Relaxed surfaces of LaYO3 (Pnma)

Miller indices refer to the conventional cell with roughly a = 6.1 Å, b = 8.6 Å, c = 5.9 Å. A slab's termination, or an adsorbate's site, needn't be the most stable one. Unless it was free, the lattice is the bulk crystal's, which may come from another functional.

A (100) slab with H2O added as an adsorbate (2 H, 8 La, 25 O and 8 Y atoms), relaxed in r2SCAN with the first 12 atoms held:
43
Lattice="5.8845 0 0 0 8.5262 0 0 0 27.1333" pbc="T T F"
O 0.816 4.403 6.978
O 0.821 8.37 6.992
O 3.659 6.392 7.377
La 0.123 2.131 7.636
Y 2.833 4.376 7.825
Y 2.837 8.41 7.832
La -0.001 6.384 7.902
O 2.388 2.13 7.985
O 4.661 0.632 8.992
O 4.657 3.637 8.989
O 1.901 4.853 9.674
O 1.932 7.976 9.705
O 5.152 6.401 10.369
La 3.155 2.12 10.46
Y 0.035 4.288 10.776
Y 0.038 8.503 10.764
O 0.799 2.138 10.998
La 2.906 6.404 11.163
O 4.194 0.597 12.044
O 4.172 3.654 12.013
O 1.22 4.911 12.602
O 1.205 7.996 12.647
La 5.834 2.061 13.505
O 3.743 6.391 13.557
Y 2.972 4.248 13.802
Y 3.007 0.013 13.881
O 2.227 2.134 14.2
La 0.186 6.448 14.175
O 4.786 3.626 14.991
O 4.848 0.532 15.054
O 1.74 4.821 15.645
O 1.775 7.901 15.653
O 5.253 6.379 16.526
La 2.982 2.26 16.58
Y 5.781 4.167 16.807
Y 0.086 0.02 16.965
La 2.994 6.309 17.031
O 0.785 2.152 17.153
O 3.776 4.105 17.687
O 3.92 0.296 17.891
H 3.284 0.175 18.61
O 1.455 7.525 18.576
H 1.205 7.359 19.488

A (100) slab with H2O added as an adsorbate (2 H, 8 La, 25 O and 8 Y atoms), relaxed in r2SCAN with the first 12 atoms held:
43
Lattice="5.8845 0 0 0 8.5262 0 0 0 27.1333" pbc="T T F"
O 0.816 4.403 6.978
O 0.821 8.37 6.992
O 3.659 6.392 7.377
La 0.123 2.131 7.636
Y 2.833 4.376 7.825
Y 2.837 8.41 7.832
La -0.001 6.384 7.902
O 2.388 2.13 7.985
O 4.661 0.632 8.992
O 4.657 3.637 8.989
O 1.901 4.853 9.674
O 1.932 7.976 9.705
O 5.149 6.398 10.37
La 3.153 2.118 10.461
Y 0.033 4.284 10.773
Y 0.036 8.501 10.765
O 0.796 2.134 10.993
La 2.902 6.401 11.163
O 4.191 0.596 12.048
O 4.168 3.651 12.015
O 1.212 4.896 12.603
O 1.195 7.98 12.645
La 5.816 2.063 13.509
O 3.734 6.387 13.552
Y 2.964 4.241 13.803
Y 2.99 0.009 13.879
O 2.211 2.128 14.193
La 0.174 6.424 14.169
O 4.781 3.633 14.994
O 4.81 0.563 15.077
O 1.737 4.812 15.649
O 1.76 7.887 15.644
O 5.236 6.375 16.503
La 2.99 2.244 16.578
Y 5.781 4.163 16.814
Y 0.076 0.013 16.956
La 2.987 6.301 17.029
O 0.791 2.143 17.158
O 3.779 4.089 17.687
O 3.912 0.274 17.904
O 1.404 7.45 18.557
H 3.329 0.159 18.661
H 1.151 7.391 19.48

A (100) slab with H2O added as an adsorbate (2 H, 8 La, 25 O and 8 Y atoms), relaxed in r2SCAN with the first 12 atoms held:
43
Lattice="5.8845 0 0 0 8.5262 0 0 0 27.1333" pbc="T T F"
O 0.816 4.403 6.978
O 0.821 8.37 6.992
O 3.659 6.392 7.377
La 0.123 2.131 7.636
Y 2.833 4.376 7.825
Y 2.837 8.41 7.832
La -0.001 6.384 7.902
O 2.388 2.13 7.985
O 4.661 0.632 8.992
O 4.657 3.637 8.989
O 1.901 4.853 9.674
O 1.932 7.976 9.705
O 5.15 6.398 10.37
La 3.152 2.118 10.461
Y 0.033 4.283 10.773
Y 0.036 8.502 10.765
O 0.797 2.134 10.993
La 2.902 6.401 11.162
O 4.191 0.596 12.048
O 4.17 3.649 12.016
O 1.213 4.895 12.603
O 1.195 7.984 12.646
La 5.817 2.063 13.509
O 3.734 6.387 13.548
Y 2.965 4.243 13.803
Y 2.992 0.008 13.879
O 2.213 2.129 14.194
La 0.174 6.424 14.168
O 4.783 3.633 14.992
O 4.806 0.564 15.081
O 1.738 4.81 15.648
O 1.761 7.887 15.648
O 5.228 6.374 16.491
La 2.99 2.243 16.573
Y 5.781 4.164 16.812
Y 0.081 0.01 16.958
La 2.985 6.3 17.037
O 0.789 2.141 17.156
O 3.781 4.089 17.688
O 3.905 0.265 17.9
O 1.372 7.419 18.559
H 3.388 0.19 18.707
H 1.112 7.318 19.476

A (100) slab with NH3 added as an adsorbate (3 H, 8 La, 1 N, 24 O and 8 Y atoms), relaxed in r2SCAN with the first 12 atoms held:
44
Lattice="5.8845 0 0 0 8.5262 0 0 0 27.1333" pbc="T T F"
O 0.816 4.403 6.978
O 0.821 8.37 6.992
O 3.659 6.392 7.377
La 0.123 2.131 7.636
Y 2.833 4.376 7.825
Y 2.837 8.41 7.832
La -0.001 6.384 7.902
O 2.388 2.13 7.985
O 4.661 0.632 8.992
O 4.657 3.637 8.989
O 1.901 4.853 9.674
O 1.932 7.976 9.705
O 5.143 6.397 10.378
La 3.152 2.123 10.457
Y 0.029 4.293 10.771
Y 0.032 8.495 10.759
O 0.791 2.135 10.995
La 2.894 6.396 11.187
O 4.177 0.594 12.03
O 4.164 3.66 12.021
O 1.224 4.888 12.605
O 1.211 7.963 12.627
La 5.823 2.089 13.463
O 3.731 6.392 13.618
Y 2.963 4.229 13.849
Y 2.98 0.03 13.873
O 2.197 2.128 14.235
La 0.2 6.427 14.179
O 4.845 0.554 14.992
O 4.818 3.641 14.97
O 1.719 4.885 15.638
O 1.741 7.895 15.648
O 5.299 6.381 16.593
La 2.983 2.148 16.683
Y 5.78 4.146 16.796
Y 5.823 0.08 16.903
La 3.047 6.383 16.974
O 0.757 2.144 17.246
O 3.769 4.119 17.67
O 3.804 0.194 17.75
H 2.358 8.459 18.857
N 1.388 8.173 19.112
H 0.964 0.452 19.566
H 1.43 7.456 19.827

A (100) slab with NH3 added as an adsorbate (3 H, 8 La, 1 N, 24 O and 8 Y atoms), relaxed in r2SCAN with the first 12 atoms held:
44
Lattice="5.8845 0 0 0 8.5262 0 0 0 27.1333" pbc="T T F"
O 0.816 4.403 6.978
O 0.821 8.37 6.992
O 3.659 6.392 7.377
La 0.123 2.131 7.636
Y 2.833 4.376 7.825
Y 2.837 8.41 7.832
La -0.001 6.384 7.902
O 2.388 2.13 7.985
O 4.661 0.632 8.992
O 4.657 3.637 8.989
O 1.901 4.853 9.674
O 1.932 7.976 9.705
O 5.149 6.397 10.367
La 3.153 2.117 10.459
Y 0.033 4.285 10.775
Y 0.036 8.5 10.765
O 0.796 2.133 10.996
La 2.902 6.402 11.162
O 4.188 0.595 12.041
O 4.17 3.646 12.017
O 1.21 4.901 12.607
O 1.191 7.977 12.648
La 5.814 2.064 13.505
O 3.741 6.385 13.544
Y 2.964 4.244 13.803
Y 2.993 0.008 13.874
O 2.21 2.127 14.194
La 0.174 6.427 14.176
O 4.782 3.632 14.993
O 4.812 0.551 15.067
O 1.782 7.881 15.646
O 1.743 4.801 15.655
O 5.249 6.374 16.533
La 2.984 2.253 16.576
Y 5.78 4.161 16.814
Y 0.096 0.018 16.947
La 2.978 6.296 17.054
O 0.79 2.146 17.175
O 3.782 4.076 17.696
O 3.887 0.274 17.912
N 1.266 7.353 18.706
H 3.827 0.351 18.869
H 0.592 6.807 19.241
H 1.751 7.896 19.417

A (100) slab with NH3 added as an adsorbate (3 H, 8 La, 1 N, 24 O and 8 Y atoms), relaxed in r2SCAN with the first 12 atoms held:
44
Lattice="5.8845 0 0 0 8.5262 0 0 0 27.1333" pbc="T T F"
O 0.816 4.403 6.978
O 0.821 8.37 6.992
O 3.659 6.392 7.377
La 0.123 2.131 7.636
Y 2.833 4.376 7.825
Y 2.837 8.41 7.832
La -0.001 6.384 7.902
O 2.388 2.13 7.985
O 4.661 0.632 8.992
O 4.657 3.637 8.989
O 1.901 4.853 9.674
O 1.932 7.976 9.705
O 5.149 6.398 10.368
La 3.153 2.118 10.459
Y 0.033 4.285 10.774
Y 0.036 8.5 10.765
O 0.796 2.134 10.996
La 2.902 6.401 11.161
O 4.189 0.596 12.045
O 4.169 3.648 12.015
O 1.212 4.898 12.606
O 1.19 7.98 12.65
La 5.815 2.063 13.502
O 3.741 6.387 13.546
Y 2.966 4.245 13.803
Y 2.992 0.007 13.876
O 2.211 2.129 14.194
La 0.174 6.422 14.177
O 4.79 3.638 14.988
O 4.803 0.56 15.076
O 1.775 7.885 15.649
O 1.748 4.802 15.657
O 5.249 6.374 16.527
La 2.989 2.25 16.57
Y 5.784 4.16 16.812
Y 0.094 0.02 16.948
La 2.98 6.297 17.057
O 0.791 2.142 17.172
O 3.789 4.072 17.693
O 3.875 0.27 17.905
N 1.239 7.309 18.716
H 3.806 0.377 18.858
H 0.559 6.709 19.179
H 1.676 7.814 19.485

A (100) slab (8 La, 24 O and 8 Y atoms), relaxed in r2SCAN with the first 12 atoms held:
40
Lattice="5.8845 0 0 0 8.5262 0 0 0 27.1333" pbc="T T F"
O 0.816 4.403 6.978
O 0.821 8.37 6.992
O 3.659 6.392 7.377
La 0.123 2.131 7.636
Y 2.833 4.376 7.825
Y 2.837 8.41 7.832
La -0.001 6.384 7.902
O 2.388 2.13 7.985
O 4.661 0.632 8.992
O 4.657 3.637 8.989
O 1.901 4.853 9.674
O 1.932 7.976 9.705
O 5.14 6.398 10.379
La 3.152 2.124 10.457
Y 0.028 4.297 10.765
Y 0.031 8.492 10.763
O 0.788 2.135 10.997
La 2.891 6.392 11.196
O 4.171 0.599 12.028
O 4.162 3.669 12.02
O 1.233 4.87 12.603
O 1.22 7.94 12.618
La 5.833 2.122 13.442
O 3.729 6.396 13.642
Y 2.97 0.033 13.874
Y 2.972 4.228 13.87
La 0.211 6.395 14.182
O 2.2 2.132 14.257
O 4.865 3.701 14.936
O 4.854 0.569 14.951
O 1.712 4.889 15.643
O 1.709 7.899 15.645
La 2.927 2.127 16.734
O 5.328 6.392 16.653
Y 5.768 0.111 16.814
Y 5.771 4.147 16.806
La 3.056 6.393 16.996
O 0.702 2.128 17.261
O 3.747 0.141 17.649
O 3.75 4.109 17.642

A (100) slab (8 La, 24 O and 8 Y atoms), relaxed in r2SCAN+rVV10:
40
Lattice="5.8691 0 0 0 8.4868 0 0 0 27.1089" pbc="T T F"
O 2.113 4.392 8.223
O 2.113 8.339 8.223
O 5.149 6.365 8.631
La 2.81 2.122 8.88
Y 0.096 4.354 9.063
Y 0.096 8.377 9.063
O 0.545 2.122 9.238
La 2.925 6.365 9.169
O 4.147 0.618 10.229
O 4.147 3.625 10.229
O 1.017 4.804 10.928
O 1.017 7.926 10.928
O 3.667 6.365 11.634
La 5.665 2.122 11.696
Y 2.903 4.274 12.006
Y 2.903 8.456 12.006
O 2.151 2.122 12.237
La 0.046 6.365 12.432
O 4.653 0.588 13.256
O 4.653 3.656 13.256
O 1.718 4.831 13.853
O 1.718 7.899 13.853
La 2.981 2.122 14.677
O 5.086 6.365 14.872
Y 5.837 0.031 15.103
Y 5.837 4.213 15.103
La 2.731 6.365 15.413
O 0.733 2.122 15.475
O 3.951 0.561 16.181
O 3.951 3.683 16.181
O 1.212 4.862 16.879
O 1.212 7.868 16.879
La 5.86 2.122 17.94
O 3.479 6.365 17.87
Y 3.03 0.11 18.046
Y 3.03 4.133 18.046
La 5.744 6.365 18.229
O 2.215 2.122 18.478
O 5.047 0.148 18.886
O 5.047 4.095 18.886

A (121) slab (16 La, 48 O and 16 Y atoms), relaxed in r2SCAN+rVV10 with the first 32 atoms held:
80
Lattice="8.4488 0 0 -0.2948 11.9717 0 0 0 27.1903" pbc="T T F"
O 6.475 2.967 11.344
La 6.403 0.242 11.902
La 2.05 0.148 11.996
O 6.345 8.269 12.031
Y 0.147 3.039 12.099
Y 4.372 3.039 12.099
Y 0 9.024 12.099
Y 4.224 9.024 12.099
La 6.693 5.929 12.202
O 2.104 9.78 12.166
La 2.341 5.836 12.296
O 2.268 3.11 12.854
O 4.641 5.105 13.03
O 8.185 1.131 13.19
O 0.559 7.128 13.178
O 5.012 10.738 13.385
O 7.808 4.333 13.806
O 4.931 1.969 14
O 3.813 7.943 14.012
O 8.179 9.966 14.161
O 2.104 11.961 14.336
La 2.031 9.236 14.895
O 2.268 5.291 15.024
La 6.127 9.142 14.989
Y 0.295 0.061 15.092
Y 4.519 0.061 15.092
Y 0.147 6.047 15.092
Y 4.372 6.047 15.092
La 2.616 2.951 15.195
O 6.475 6.802 15.159
La 6.713 2.858 15.288
O 6.64 0.132 15.847
O 7.608 10.156 8.099
O 4.095 2.154 8.209
O 4.223 8.171 8.292
O 8.23 3.809 8.363
O 2.144 5.61 8.458
La 2.145 3.232 8.936
Y 4.354 0.209 9.149
La 6.182 3.126 9.062
Y 0.094 5.866 9.14
Y -0.189 11.89 9.108
Y 4.111 6.184 9.171
O 2.021 11.315 9.162
La 6.349 8.868 9.266
La 2.312 9.031 9.273
O 6.519 0.8 9.377
O 6.324 6.015 9.606
O 0.286 7.981 10.01
O 3.827 4.232 10.286
O 4.654 10.246 10.259
O 0.978 1.737 10.402
O 3.39 7.339 10.865
O 7.963 10.941 11.027
O 4.095 1.015 11.149
O 0.455 5.011 11.085
O 0.571 2.084 16.041
O 3.917 10.06 16.105
O 4.858 4.13 16.163
O 0.982 7.733 16.325
O 3.688 1.362 16.788
O 8.166 4.825 16.931
O 0.545 10.839 16.904
O 4.086 7.091 17.18
O 6.496 9.057 17.584
O 6.596 2.3 17.813
La 2.06 6.04 17.917
La 6.472 6.203 17.924
Y 0.312 2.891 18.041
O 2.351 3.756 18.029
Y 0.261 8.887 18.019
Y 4.56 3.181 18.083
Y 4.278 9.205 18.05
La 6.638 11.946 18.128
La 2.227 11.839 18.255
O 2.227 9.462 18.732
O 4.591 11.262 18.828
O 0.149 6.9 18.899
O 0.572 0.946 18.981
O 5.213 4.915 19.091

A (001) slab (16 La, 48 O and 16 Y atoms), relaxed in r2SCAN+rVV10:
80
Lattice="10.4385 0 0 3.3615 9.8824 0 0 0 26.6921" pbc="T T F"
O 9.224 1.652 8.043
O 2.256 4.137 8.044
O 2.057 0.749 8.095
O 5.294 6.683 8.318
O 9.196 9.479 8.319
O 8.242 6.688 8.709
La 6.769 8.746 8.712
La 7.052 1.486 8.839
La 3.112 6.14 8.839
Y 0.058 0.048 8.853
Y 3.364 2.416 8.854
La 10.571 3.437 9.028
Y 6.734 5.175 9.006
Y 10.16 7.629 9.006
O 5.408 3.31 9.124
O 12.353 8.284 9.125
O 8.393 3.765 10.001
O 10.96 5.604 10.001
O 3.923 0.709 10.272
O 4.855 8.851 10.271
O 10.297 1.311 10.631
O 2.232 3.01 10.631
O 7.237 0.896 11.045
O 6.549 5.744 11.045
O 3.611 5.774 11.044
O 9.682 7.987 11.045
La 1.954 0.891 11.728
La 8.828 5.87 11.703
Y 8.722 2.428 11.842
Y 1.682 4.862 11.842
Y 5.163 7.312 11.831
Y 8.643 9.804 11.831
La 5.051 3.879 11.982
La 11.929 8.805 11.982
O 10.201 3.953 12.591
O 6.784 8.725 12.555
O 7.09 3.423 13.019
O 11.704 6.728 13.019
O 4.763 1.703 13.113
O 3.644 8.377 13.113
O 8.95 0.974 13.525
O 2.986 4.178 13.524
O 5.316 5.888 13.621
O 9.942 9.201 13.621
O 8.528 6.289 14.023
O 1.535 1.478 14.095
La 6.847 1.431 14.644
La 3.23 6.315 14.644
Y 3.472 2.383 14.795
Y 6.927 4.863 14.806
Y 10.393 7.345 14.806
Y 3.415 9.818 14.795
La 7.087 8.302 14.902
La 10.605 3.389 14.952
O 5.388 3.307 15.594
O 8.33 3.297 15.593
O 11.425 5.513 15.593
O 12.363 8.301 15.594
O 4.003 0.538 16.008
O 4.991 8.721 16.008
O 6.648 6.37 16.39
O 9.057 8.095 16.39
O 10.15 1.302 16.618
O 2.289 3.148 16.618
O 7.178 0.84 17.516
O 3.684 5.812 17.516
La 1.899 0.97 17.593
Y 8.499 2.708 17.635
Y 11.927 5.163 17.635
La 4.884 3.673 17.801
Y 5.19 7.462 17.781
La 12.178 8.896 17.801
Y 8.492 9.827 17.781
O 10.022 4.203 17.938
La 8.536 6.278 17.95
O 7.062 4.203 18.339
O 10.975 7.005 18.339
O 4.017 1.671 18.585
O 7.183 8.167 18.553
O 3.914 9.072 18.585

A (210) slab (16 La, 48 O and 16 Y atoms), relaxed in r2SCAN+rVV10:
80
Lattice="5.8691 0 0 0 18.0289 0 0 0 29.0873" pbc="T T F"
O 2.171 11.53 8.12
La 2.909 13.835 8.061
O 0.752 14.028 8.477
Y 0.175 11.887 8.896
O 3.896 15.739 8.902
O 5.172 9.879 9.159
O 2.129 7.887 9.481
La 2.975 10.052 9.744
O 4.154 12.933 9.763
Y 0.111 8.156 10.26
Y 2.955 16.971 10.368
La 5.622 14.819 10.543
O 1.039 12.113 10.821
La 2.799 6.025 10.93
O 2.101 3.697 11.014
O 0.511 6.15 11.208
O 2.095 15.201 11.23
O 4.142 7.939 11.608
O 4.633 16.805 11.612
Y 2.868 13.046 11.716
Y 0.079 4.008 11.797
O 1.982 0.154 11.938
O 1.008 9.217 11.879
O 3.644 10.954 12.02
O 5.08 2.04 12.171
O 4.723 13.891 12.561
La 2.855 2.24 12.738
O 4.153 5.082 12.711
La 0.008 11.203 12.763
Y 5.865 0.123 12.976
Y 2.885 9.122 13.083
La 5.662 7.037 13.497
O 1.709 13.059 13.593
La 2.973 16.16 13.58
O 1.08 4.195 13.685
O 2.149 7.178 13.998
O 0.7 16.257 14.108
O 4.666 9.028 14.42
O 4.096 18.016 14.44
Y 5.846 14.146 14.474
O 1.162 1.242 14.647
Y 2.911 5.112 14.613
O 1.732 10.23 14.667
O 3.634 3.002 14.98
O 5.083 12.08 15.089
O 4.015 15.063 15.403
La 0.039 3.098 15.508
O 4.644 6.199 15.495
La 2.728 12.221 15.591
Y 5.82 10.136 16.005
Y 2.931 1.106 16.112
La 2.942 8.055 16.324
La 5.789 17.018 16.349
O 1.219 14.176 16.376
O 1.788 5.367 16.526
O 2.145 17.218 16.916
O 4.917 1.076 17.149
O 0.709 8.304 17.068
O 3.943 10.041 17.208
Y 3.014 15.25 17.29
Y 5.802 6.213 17.371
O 1.699 2.453 17.475
O 1.208 11.32 17.479
O 5.029 4.057 17.858
O 3.445 13.108 17.88
O 5.035 15.561 18.073
La 5.734 13.233 18.158
O 3.974 7.145 18.267
La 2.687 4.439 18.544
Y 0.021 2.287 18.72
Y 3.046 11.102 18.827
O 1.219 6.326 19.324
La 0.041 9.206 19.344
O 5.064 11.371 19.606
O 2.237 9.379 19.928
O 0.962 3.52 20.185
Y 3.11 7.371 20.192
O 3.687 5.23 20.611
La 5.844 5.424 21.026
O 5.106 7.728 20.967

A (010) slab (8 La, 24 O and 8 Y atoms), relaxed in r2SCAN+rVV10:
40
Lattice="5.8691 0 0 0 6.0775 0 0 0 32.6136" pbc="T T F"
La 2.726 0.085 7.785
O 4.816 6.025 7.896
O 1.626 1.538 9.068
O 1.906 4.818 9.329
Y 0.008 6.016 9.826
Y 2.91 3.001 10.071
O 4.285 1.332 10.65
O 4.637 4.341 10.681
O 0.819 0.369 12.021
La 5.709 2.731 12.128
O 2.155 3.356 12.055
La 3.084 5.811 12.051
O 4.078 1.201 13.632
O 4.736 4.222 13.679
Y 0.043 0.004 14.156
Y 2.905 3.054 14.204
O 1.092 1.895 14.758
O 1.84 4.934 14.752
La 2.892 0.309 16.306
O 3.653 2.699 16.318
La 0.042 3.348 16.307
O 5.151 5.738 16.296
O 1.095 1.895 17.862
O 1.843 4.934 17.856
Y 0.03 0.015 18.41
Y 2.891 3.043 18.458
O 4.067 1.183 18.935
O 4.725 4.24 18.981
La 3.095 5.77 20.485
O 0.779 0.317 20.559
La 5.72 2.772 20.562
O 2.116 3.408 20.593
O 4.167 1.302 21.932
O 4.519 4.37 21.964
Y 0.025 6.04 22.542
Y 2.927 2.977 22.787
O 1.029 1.779 23.285
O 1.308 4.577 23.546
O 3.988 2.986 24.717
La 0.209 3.124 24.829

A (100) slab (12 La, 36 O and 12 Y atoms), relaxed in r2SCAN+rVV10 with the first 24 atoms held:
60
Lattice="5.8691 0 0 0 8.4868 0 0 0 33.1864" pbc="T T F"
O 4.745 0.583 13.211
O 4.745 3.66 13.211
O 1.81 4.827 13.898
O 1.81 7.904 13.898
O 5.108 6.365 14.714
La 3.027 2.122 14.769
Y 0 0 15.074
Y 0 4.243 15.074
O 0.761 2.122 15.434
La 2.842 6.365 15.378
O 4.059 0.583 16.25
O 4.059 3.66 16.25
O 1.124 4.827 16.936
O 1.124 7.904 16.936
La 5.777 2.122 17.808
O 3.695 6.365 17.752
Y 2.935 0 18.113
Y 2.935 4.243 18.113
La 0.092 6.365 18.417
O 2.174 2.122 18.473
O 4.745 0.583 19.289
O 4.745 3.66 19.289
O 1.81 4.827 19.975
O 1.81 7.904 19.975
O 2.173 4.393 8.211
O 2.173 8.337 8.211
O 5.215 6.365 8.648
La 2.874 2.122 8.863
Y 0.157 4.347 9.049
Y 0.157 8.383 9.049
O 0.607 2.122 9.219
La 2.985 6.365 9.171
O 4.2 0.615 10.22
O 4.2 3.628 10.22
O 1.081 4.781 10.921
O 1.081 7.95 10.921
O 3.704 6.365 11.625
La 5.736 2.122 11.687
Y 2.962 4.256 12.016
Y 2.962 8.475 12.016
O 2.215 2.122 12.277
La 0.084 6.365 12.367
La 3.018 2.122 20.819
O 5.15 6.365 20.909
Y 0.028 0.012 21.171
Y 0.028 4.231 21.171
La 2.802 6.365 21.499
O 0.769 2.122 21.562
O 4.015 0.537 22.265
O 4.015 3.706 22.265
O 1.266 4.859 22.967
O 1.266 7.871 22.967
La 0.051 2.122 24.016
O 3.541 6.365 23.968
Y 3.092 0.104 24.137
Y 3.092 4.14 24.137
La 5.808 6.365 24.323
O 2.281 2.122 24.539
O 5.108 0.15 24.975
O 5.108 4.094 24.975

A (121) slab (24 La, 72 O and 24 Y atoms), relaxed in r2SCAN+rVV10 with the first 40 atoms held:
120
Lattice="8.4488 0 0 -0.2948 11.9717 0 0 0 33.1761" pbc="T T F"
O 7.808 4.333 13.806
O 4.931 1.969 14
O 3.813 7.943 14.012
O 8.179 9.966 14.161
O 2.104 11.961 14.336
La 2.031 9.236 14.895
O 2.268 5.291 15.024
La 6.127 9.142 14.989
Y 0.295 0.061 15.092
Y 4.519 0.061 15.092
Y 0.147 6.047 15.092
Y 4.372 6.047 15.092
La 2.616 2.951 15.195
O 6.475 6.802 15.159
La 6.713 2.858 15.288
O 6.64 0.132 15.847
O 0.564 2.128 16.023
O 4.931 4.151 16.171
O 3.813 10.125 16.183
O 0.935 7.76 16.377
O 3.731 1.355 16.799
O 8.185 4.965 17.005
O 0.559 10.963 16.993
O 4.102 6.988 17.153
O 6.475 8.984 17.329
La 6.403 6.258 17.888
O 6.64 2.314 18.017
La 2.05 6.164 17.982
Y 0.295 3.069 18.084
Y 4.519 3.069 18.084
Y 0.147 9.055 18.084
Y 4.372 9.055 18.084
O 2.398 3.825 18.152
La 6.693 11.946 18.187
La 2.341 11.852 18.281
O 2.268 9.126 18.84
O 4.641 11.122 19.015
O 0.854 1.173 19.164
O 8.185 7.147 19.176
O 5.307 4.783 19.37
O 7.511 10.233 8.064
O 4.125 2.165 8.205
O 4.209 8.187 8.322
O 8.247 3.78 8.372
O 2.161 5.572 8.429
La 2.166 3.224 8.933
La 6.177 3.18 9.089
Y 0.116 5.852 9.117
Y -0.212 11.91 9.095
Y 4.37 0.228 9.152
Y 4.097 6.187 9.186
La 6.337 8.874 9.239
O 2.018 11.355 9.178
O 6.524 0.85 9.449
La 2.325 9.058 9.352
O 6.326 5.94 9.541
O 0.261 7.982 9.955
O 3.842 4.225 10.285
O 4.688 10.279 10.278
O 0.983 1.73 10.414
O 3.39 7.318 10.89
O 7.948 10.93 11.008
O 0.479 5.009 11.07
O 4.091 1.036 11.154
O 6.479 3.112 11.413
La 2.025 0.125 11.944
La 6.398 0.23 11.894
O 6.338 8.202 11.959
O 2.098 9.735 12.005
Y 0.166 3.016 12.085
Y 4.369 3.063 12.123
La 6.689 5.847 12.133
Y -0.022 8.971 12.055
Y 4.258 9.035 12.11
La 2.334 5.817 12.357
O 2.266 3.191 12.865
O 4.664 5.118 13.054
O 8.192 1.13 13.184
O 0.572 7.154 13.199
O 5.007 10.718 13.4
O 7.814 10.369 19.776
O 4.095 1.962 19.977
O 4.923 7.986 19.992
O 0.002 3.998 20.122
O 2.401 5.925 20.311
La 2.332 3.298 20.819
La 6.426 3.269 21.043
Y 0.409 0.081 21.066
Y 4.689 0.145 21.121
Y 0.298 6.053 21.053
Y 4.5 6.1 21.091
O 6.778 0.914 21.217
La 2.642 8.991 21.232
O 2.274 11.352 21.171
La 6.718 8.885 21.282
O 6.636 6.004 21.763
O 0.575 8.08 22.022
O 4.187 4.107 22.107
O 4.872 10.158 22.168
O 1.277 1.798 22.286
O 3.683 7.386 22.762
O 0.825 4.891 22.891
O 8.132 10.809 22.898
O 4.405 1.134 23.221
O 6.79 3.176 23.635
O 6.591 8.266 23.728
La 2.342 0.058 23.824
La 6.779 0.241 23.937
Y 0.57 2.929 23.99
Y 0.297 8.888 24.024
O 2.354 9.732 23.999
Y 4.55 3.264 24.059
La 6.938 5.936 24.087
Y 4.584 9.177 24.081
La 2.5 5.892 24.243
O 2.505 3.544 24.747
O 4.868 5.336 24.804
O 0.458 0.928 24.854
O 0.541 6.951 24.971
O 5.309 10.855 25.112

A (302) slab (28 La, 84 O and 28 Y atoms), relaxed in r2SCAN+rVV10:
140
Lattice="8.4868 0 0 0 21.3954 0 0 0 27.4311" pbc="T T F"
O 1.322 6.54 7.836
Y 0.004 4.866 8.007
O 7.669 2.854 8.127
O 3.331 13.041 8.444
La 2.133 15.227 8.425
O 0.227 12.639 8.513
La 6.59 11.358 8.607
O 6.178 0.142 8.725
O 6.636 5.561 8.657
Y 8.304 0.895 8.774
O 2.127 17.549 8.764
Y 4.057 0.493 8.908
O 2.037 1.395 8.921
O 5.064 9.699 9.035
O 7.971 9.712 9.087
La 1.983 11.342 9.1
O 8.432 15.724 9.277
La 6.479 7.723 9.382
O 4.274 15.747 9.443
Y 0.061 17.876 9.57
Y 4.137 17.896 9.637
La 2.383 6.784 9.679
O 0.173 20.158 9.774
La 6.149 3.426 9.942
O 0.785 4.796 10.024
O 3.827 20.109 9.979
O 3.809 4.63 10.093
O 6.351 18.149 10.17
O 6.302 12.917 10.311
O 2.183 9.15 10.383
Y 4.226 13.715 10.36
Y 8.373 13.816 10.388
O 4.487 1.717 10.602
O 7.771 1.588 10.719
La 2.236 2.991 10.676
O 2.039 14.435 10.65
La 6.433 20.471 10.908
O 4.833 7.473 11.063
Y 0.138 9.574 11.235
Y 4.244 9.633 11.154
O 3.543 11.747 11.186
O 7.863 7.504 11.26
O 0.547 11.782 11.29
La 1.864 20.196 11.407
O 0.64 17.83 11.66
O 3.827 17.682 11.772
O 6.427 4.671 11.913
O 6.425 10.045 11.868
La 6.187 16.304 11.88
Y 0.046 5.521 12.04
Y 4.316 5.527 12.058
O 2.082 0.961 12.219
O 2.183 6.309 12.216
O 7.77 14.613 12.402
O 4.638 14.655 12.379
La 2.195 16.043 12.387
La 6.427 12.231 12.723
Y 8.422 1.453 12.819
O 8.042 20.598 12.753
Y 4.239 1.352 12.877
O 0.637 3.554 12.948
O 4.997 20.653 12.948
O 3.777 3.545 13.012
La 2.106 11.839 13.074
La 6.435 8.057 13.396
O 0.668 9.512 13.395
O 3.747 9.516 13.367
O 6.329 1.809 13.599
O 6.374 17.814 13.625
Y 0.003 18.554 13.712
Y 4.246 18.708 13.719
O 2.085 14.058 13.832
O 2.131 19.448 13.806
O 4.912 6.355 14.036
La 2.192 7.81 14.035
O 7.99 6.351 14.064
La 6.35 4.028 14.357
O 8.02 12.322 14.419
O 4.88 12.313 14.483
O 0.753 16.609 14.483
Y 4.178 14.414 14.612
Y 8.482 14.515 14.554
La 2.184 3.636 14.708
O 3.799 16.664 14.678
O 3.526 1.254 15.029
La 6.438 21.219 15.044
O 0.394 1.212 15.052
O 6.426 9.558 15.215
O 6.325 14.906 15.212
Y 0.072 10.34 15.373
Y 4.289 10.346 15.391
O 2.184 11.196 15.519
O 2.181 5.822 15.563
La 1.943 20.959 15.552
O 8.071 19.581 15.659
O 4.883 19.433 15.771
La 6.107 17.066 16.024
O 4.79 4.085 16.141
O 7.787 4.12 16.245
Y 4.381 6.293 16.196
O 3.62 8.363 16.171
Y 0.001 6.234 16.277
O 0.59 8.394 16.369
La 2.19 16.792 16.523
O 3.528 14.279 16.712
O 6.282 1.432 16.781
La 6.479 12.876 16.755
O 0.244 14.15 16.829
Y 4.129 2.051 17.044
O 6.426 6.717 17.048
Y 8.47 2.152 17.071
O 2.058 2.95 17.12
O 8.052 11.237 17.338
O 2.108 19.113 17.261
O 5.028 11.071 17.407
La 1.905 12.441 17.489
O 8.07 17.153 17.452
O 4.416 17.104 17.657
La 6.626 9.083 17.753
Y 8.38 19.366 17.794
Y 4.305 19.386 17.861
O 0.031 0.12 17.988
La 2.235 8.144 18.049
O 4.188 0.143 18.154
La 6.226 4.525 18.331
O 3.727 6.155 18.344
O 0.82 6.168 18.396
O 6.28 14.472 18.51
Y 8.3 15.374 18.523
Y 4.061 14.972 18.657
O 1.935 15.725 18.706
O 6.37 19.713 18.667
La 2.347 4.509 18.824
O 2.393 10.306 18.774
O 4.47 3.228 18.918
La 6.376 0.64 19.006
O 7.574 2.826 18.987
O 3.425 13.013 19.304
Y 4.247 11.001 19.424
O 5.565 9.327 19.595
